Relaxed point defects in Cu2Al2Se3S (C2)

Each is one defect in a periodic cell, named by the atoms that it adds and removes. Nearby atoms may have rearranged, and its site needn't be the most stable one. Unless it was free, the lattice is the bulk crystal's, which may come from another functional.

One interstitial Ni atom (Al12Cu12NiS6Se18, charge +2, atomic moments summing to 1.9 μB), loosely relaxed in HSE06:
49
Lattice="3.6268 -8.2794 4.9355 3.6268 8.2794 4.9355 -4.9298 0 9.8689" pbc="T T T"
Se 1.263 4.038 3.57
Se 1.231 -1.446 3.713
Cu -0.642 -0.021 4.279
Se 3.633 -4.287 4.981
Se 3.664 6.866 5.041
Cu 1.848 2.778 5.628
Cu 1.827 -2.73 5.685
Se -0.021 1.328 6.188
Al 4.161 -0.121 6.815
Al 3.987 -5.781 6.856
Al 4.209 5.4 6.861
S 2.395 -1.376 7.427
S 2.389 4.149 7.385
S 2.262 -6.994 7.472
Al 0.529 -5.627 8.03
Al 0.592 -0.112 7.987
Al 0.627 5.428 8.017
Se -1.254 -1.471 8.623
Se 4.858 1.277 8.621
Se -1.287 4.038 8.625
Cu 3.007 -2.807 9.109
Cu -3.089 0.01 9.128
Cu 2.996 2.774 9.115
Se 1.221 1.262 9.845
Se 1.183 -4.252 9.865
Se 1.165 6.781 9.883
Cu -0.619 -2.783 10.571
Cu 5.382 -0.028 10.594
Cu -0.488 2.712 10.602
Se 3.555 -1.524 11.111
Se -2.562 1.366 11.103
Se 3.609 4.039 11.105
Al 1.693 -5.678 11.701
Al 1.748 -0.105 11.726
Al 1.77 5.411 11.726
S -0.078 -6.939 12.31
S -0.105 -1.311 12.255
S -0.08 4.167 12.349
Al -1.849 -5.669 12.887
Al -1.863 -0.071 12.964
Al -1.765 5.511 13.085
Se 2.314 1.287 13.568
Cu 0.514 -2.619 13.948
Cu 0.482 2.782 14.099
Se -1.287 1.278 14.824
Cu 2.988 -0.03 15.484
Ni 1.046 -4.236 15.832
Se 1.131 -1.529 16.085
Se 1.131 4.065 16.061

One interstitial Ni atom (Al12Cu12NiS6Se18, charge +1, atomic moments summing to 1 μB), loosely relaxed in HSE06:
49
Lattice="3.6268 -8.2794 4.9355 3.6268 8.2794 4.9355 -4.9298 0 9.8689" pbc="T T T"
Se 1.209 -1.486 3.699
Se 1.236 3.989 3.705
Cu -0.653 -0.023 4.209
Se 3.609 -4.338 4.925
Se 3.61 6.784 4.947
Cu 1.831 -2.773 5.665
Cu 1.84 2.672 5.8
Se -0.076 1.28 6.18
Al 4.191 -5.729 6.814
Ni 4.213 -2.756 6.784
Al 4.181 -0.034 6.79
Al 4.18 5.401 6.812
S 2.375 -6.923 7.408
S 2.372 -1.314 7.397
S 2.38 4.161 7.418
Al 0.589 -5.638 7.989
Al 0.517 -0.098 8.027
Al 0.57 5.407 7.989
Se -1.288 -1.496 8.64
Se 4.818 1.306 8.636
Se -1.283 4.061 8.634
Cu 2.956 -2.781 9.118
Cu -3.144 -0.021 9.141
Cu 2.937 2.763 9.152
Se 1.162 -4.258 9.855
Se 1.155 1.252 9.878
Se 1.177 6.759 9.86
Cu -0.615 -2.766 10.609
Cu 5.428 -0.013 10.591
Cu -0.644 2.741 10.569
Se 3.569 -1.48 11.095
Se -2.494 1.259 11.104
Se 3.59 4.05 11.106
Al 1.719 -5.61 11.741
Al 1.713 -0.14 11.737
Al 1.73 5.394 11.738
S -0.067 -6.883 12.346
S -0.071 4.132 12.308
S -0.068 -1.402 12.371
Al -1.901 -5.66 12.847
Al -1.868 -0.144 12.925
Al -1.817 5.393 12.958
Se 2.345 1.304 13.533
Cu 0.488 2.769 14.065
Cu 0.479 -2.762 14.172
Se -1.316 1.282 14.771
Cu 3.186 0.126 15.437
Se 1.112 4.069 16.019
Se 1.199 -1.381 16.08

One interstitial Ni atom (Al12Cu12NiS6Se18), loosely relaxed in HSE06:
49
Lattice="3.6268 -8.2794 4.9355 3.6268 8.2794 4.9355 -4.9298 0 9.8689" pbc="T T T"
Se 1.216 -1.497 3.691
Se 1.205 3.953 3.75
Cu -0.639 -0.009 4.188
Se 3.614 -4.318 4.92
Se 3.589 6.779 4.929
Se 3.619 1.227 4.95
Cu 1.93 -2.77 5.695
Cu 1.858 2.629 5.827
Se -0.1 1.28 6.19
Al 4.178 -5.656 6.82
Al 4.206 -0.207 6.798
Al 4.17 5.409 6.792
Ni 4.521 -2.712 6.944
S 2.371 -6.91 7.395
S 2.322 -1.34 7.417
S 2.383 4.152 7.421
Al 0.592 -5.625 7.975
Al 0.516 -0.11 8.023
Al 0.574 5.403 7.989
Se -1.316 -1.485 8.631
Se 4.803 1.261 8.598
Se -1.283 4.063 8.622
Cu 2.991 -2.774 9.071
Cu -3.167 -0.003 9.157
Cu 2.954 2.748 9.153
Se 1.146 -4.245 9.85
Se 1.133 1.262 9.873
Se 1.192 6.762 9.852
Cu -0.65 -2.767 10.597
Cu 5.421 -0.007 10.587
Cu -0.656 2.76 10.587
Se 3.555 -1.486 11.102
Se -2.518 1.279 11.119
Se 3.586 4.07 11.105
Al 1.698 -5.6 11.733
Al 1.7 -0.136 11.727
Al 1.701 5.385 11.74
S -0.075 -6.881 12.345
S -0.085 -1.393 12.348
S -0.101 4.142 12.332
Al -1.916 -5.667 12.888
Al -1.877 -0.124 12.935
Al -1.899 5.426 12.898
Se 2.343 1.321 13.51
Cu 0.45 2.752 14.073
Cu 0.452 -2.75 14.168
Cu 3.216 0.159 15.412
Se 1.279 -1.35 15.964
Se 1.091 4.046 16.034

One interstitial Ni atom (Al12Cu12NiS6Se18, charge +4), relaxed in HSE06:
49
Lattice="3.6268 -8.2794 4.9355 3.6268 8.2794 4.9355 -4.9298 0 9.8689" pbc="T T T"
Se 1.254 -1.504 3.696
Se 1.135 4.003 3.724
Cu -0.505 0.056 4.135
Se 3.651 6.836 4.984
Cu 1.836 2.696 5.63
Cu 1.873 -2.806 5.653
Se -0.03 1.255 6.16
Al 4.182 -5.633 6.764
Al 4.053 -0.041 6.823
Al 4.275 5.396 6.797
S 2.495 4.08 7.344
S 2.407 -6.922 7.369
S 2.35 -1.402 7.422
Al 0.741 5.381 7.852
Al 0.603 -5.685 7.999
Al 0.601 -0.083 8.033
Se -1.168 4.055 8.547
Se 4.837 1.318 8.612
Se -1.262 -1.438 8.702
Cu 2.925 -2.802 9.167
Cu -3.122 0.017 9.18
Cu 2.983 2.765 9.169
Se 1.241 6.711 9.845
Se 1.171 -4.282 9.875
Se 1.191 1.319 9.878
Cu 5.455 0.019 10.539
Ni -0.752 5.469 10.478
Cu -0.572 -2.797 10.57
Cu -0.617 2.769 10.58
Se 3.63 -1.461 11.046
Se -2.467 1.327 11.097
Se 3.626 4.03 11.132
Al 1.698 -5.735 11.7
Al 1.751 -0.111 11.715
Al 1.838 5.413 11.823
S -0.086 -6.973 12.31
S -0.027 -1.398 12.315
S -0.084 4.234 12.334
Al -1.828 -5.633 12.9
Al -1.843 -0.133 12.888
Al -1.952 5.421 13.083
Se 2.377 1.228 13.583
Cu 0.551 -2.77 14.044
Cu 0.533 2.657 14.105
Se -1.262 -4.234 14.766
Se -1.307 1.27 14.759
Cu 3 -0.176 15.49
Se 1.194 4.028 15.966
Se 1.024 -1.478 16.123
